Relaxed structures from a DFT study of N2 adsorbed on Mo(111)

They can include metastable forms and reference structures, such as a clean host or a free molecule. Learned potentials proposed many of the starting structures, and made any amorphous part.

A slab (Mo84N2), relaxed in rev-vdW-DF2 with the first 42 atoms held:
86
Lattice="11.7814 0 0 -5.8907 10.203 0 0 0 25" pbc="T T F"
Mo 9.257 0.486 6
Mo 1.683 1.943 6
Mo 5.891 3.401 6
Mo -1.683 4.859 6
Mo 2.525 6.316 6
Mo 6.732 7.774 6
Mo -0.841 9.231 6
Mo 6.732 0.972 6.909
Mo -0.841 2.429 6.909
Mo 3.366 3.887 6.909
Mo 7.574 5.344 6.909
Mo 0 6.802 6.909
Mo 4.208 8.26 6.909
Mo -3.366 9.717 6.909
Mo 0 0 7.818
Mo 4.208 1.458 7.818
Mo 8.415 2.915 7.818
Mo 0.842 4.373 7.818
Mo 5.049 5.83 7.818
Mo -2.525 7.288 7.818
Mo 1.683 8.745 7.818
Mo 9.257 0.486 8.727
Mo 1.683 1.943 8.727
Mo 5.891 3.401 8.727
Mo -1.683 4.859 8.727
Mo 2.525 6.316 8.727
Mo 6.732 7.774 8.727
Mo -0.841 9.231 8.727
Mo 6.732 0.972 9.636
Mo -0.841 2.429 9.636
Mo 3.366 3.887 9.636
Mo 7.574 5.344 9.636
Mo 0 6.802 9.636
Mo 4.208 8.26 9.636
Mo -3.366 9.717 9.636
Mo 0 0 10.545
Mo 4.208 1.458 10.545
Mo 8.415 2.915 10.545
Mo 0.842 4.373 10.545
Mo 5.049 5.83 10.545
Mo -2.525 7.288 10.545
Mo 1.683 8.745 10.545
Mo 9.251 0.488 11.467
Mo 1.685 1.944 11.466
Mo 5.892 3.401 11.47
Mo -1.683 4.86 11.466
Mo 2.521 6.319 11.465
Mo 6.728 7.772 11.464
Mo -0.841 9.229 11.47
Mo 6.718 0.971 12.383
Mo -0.846 2.432 12.389
Mo 3.367 3.882 12.394
Mo 7.577 5.337 12.402
Mo 0.006 6.802 12.4
Mo 4.202 8.252 12.387
Mo -3.367 9.711 12.396
Mo 11.777 0.001 13.29
Mo 4.227 1.45 13.299
Mo 8.392 2.903 13.316
Mo 0.84 4.368 13.29
Mo 5.043 5.837 13.295
Mo -2.531 7.281 13.295
Mo 1.663 8.765 13.312
Mo 9.253 0.482 14.182
Mo 1.679 1.947 14.277
Mo 5.896 3.432 14.254
Mo -1.686 4.857 14.258
Mo 2.52 6.32 14.266
Mo 6.723 7.771 14.27
Mo -0.848 9.197 14.261
Mo -0.857 2.425 15.018
Mo 3.374 3.885 15.013
Mo 7.57 5.359 15.036
Mo -0.004 6.78 15.031
Mo 4.189 8.271 15.023
Mo -3.364 9.708 15.016
Mo 6.687 0.98 15.085
Mo 11.776 0.004 15.738
Mo 4.156 1.464 15.749
Mo 0.835 4.375 15.745
Mo 5.017 5.832 15.749
Mo -2.549 7.279 15.751
Mo 8.482 2.944 15.868
Mo 1.733 8.691 15.87
N 7.593 0.178 16.955
N 7.822 1.385 16.956

A slab (Mo84N2), relaxed in rev-vdW-DF2 with the first 42 atoms held:
86
Lattice="11.7814 0 0 -5.8907 10.203 0 0 0 25" pbc="T T F"
Mo 9.257 0.486 6
Mo 1.683 1.943 6
Mo 5.891 3.401 6
Mo -1.683 4.859 6
Mo 2.525 6.316 6
Mo 6.732 7.774 6
Mo -0.841 9.231 6
Mo 6.732 0.972 6.909
Mo -0.841 2.429 6.909
Mo 3.366 3.887 6.909
Mo 7.574 5.344 6.909
Mo 0 6.802 6.909
Mo 4.208 8.26 6.909
Mo -3.366 9.717 6.909
Mo 0 0 7.818
Mo 4.208 1.458 7.818
Mo 8.415 2.915 7.818
Mo 0.842 4.373 7.818
Mo 5.049 5.83 7.818
Mo -2.525 7.288 7.818
Mo 1.683 8.745 7.818
Mo 9.257 0.486 8.727
Mo 1.683 1.943 8.727
Mo 5.891 3.401 8.727
Mo -1.683 4.859 8.727
Mo 2.525 6.316 8.727
Mo 6.732 7.774 8.727
Mo -0.841 9.231 8.727
Mo 6.732 0.972 9.636
Mo -0.841 2.429 9.636
Mo 3.366 3.887 9.636
Mo 7.574 5.344 9.636
Mo 0 6.802 9.636
Mo 4.208 8.26 9.636
Mo -3.366 9.717 9.636
Mo 0 0 10.545
Mo 4.208 1.458 10.545
Mo 8.415 2.915 10.545
Mo 0.842 4.373 10.545
Mo 5.049 5.83 10.545
Mo -2.525 7.288 10.545
Mo 1.683 8.745 10.545
Mo -1.684 4.862 11.448
Mo 9.263 0.494 11.464
Mo 1.683 1.947 11.472
Mo 5.89 3.404 11.472
Mo 2.523 6.316 11.463
Mo 6.74 7.773 11.469
Mo -0.842 9.231 11.468
Mo 6.726 0.968 12.405
Mo -0.841 2.426 12.41
Mo 3.37 3.882 12.405
Mo 7.572 5.335 12.406
Mo 0 6.801 12.388
Mo 4.216 8.256 12.393
Mo -3.37 9.728 12.409
Mo 4.208 1.452 13.303
Mo 8.414 2.917 13.29
Mo 0.833 4.376 13.292
Mo 5.042 5.832 13.292
Mo -2.522 7.284 13.295
Mo 1.684 8.756 13.285
Mo 5.892 10.199 13.293
Mo -1.654 4.892 14.231
Mo 9.239 0.476 14.271
Mo 1.685 1.982 14.297
Mo 5.871 3.379 14.291
Mo 2.533 6.3 14.278
Mo 6.771 7.784 14.285
Mo -0.873 9.241 14.293
Mo 6.736 0.979 15.045
Mo 3.366 3.892 15.041
Mo 0.063 6.88 15.004
Mo 4.213 8.257 15.009
Mo -3.367 9.738 15.038
Mo -0.834 2.319 15.055
Mo 7.458 5.338 15.052
Mo 8.45 2.958 15.738
Mo 4.201 1.458 15.762
Mo 0.711 4.442 15.778
Mo 5.015 5.841 15.769
Mo -2.455 7.168 15.774
Mo 1.704 8.76 15.757
Mo 5.885 10.172 15.767
N -1.365 4.157 16.249
N -2.423 5.075 16.248
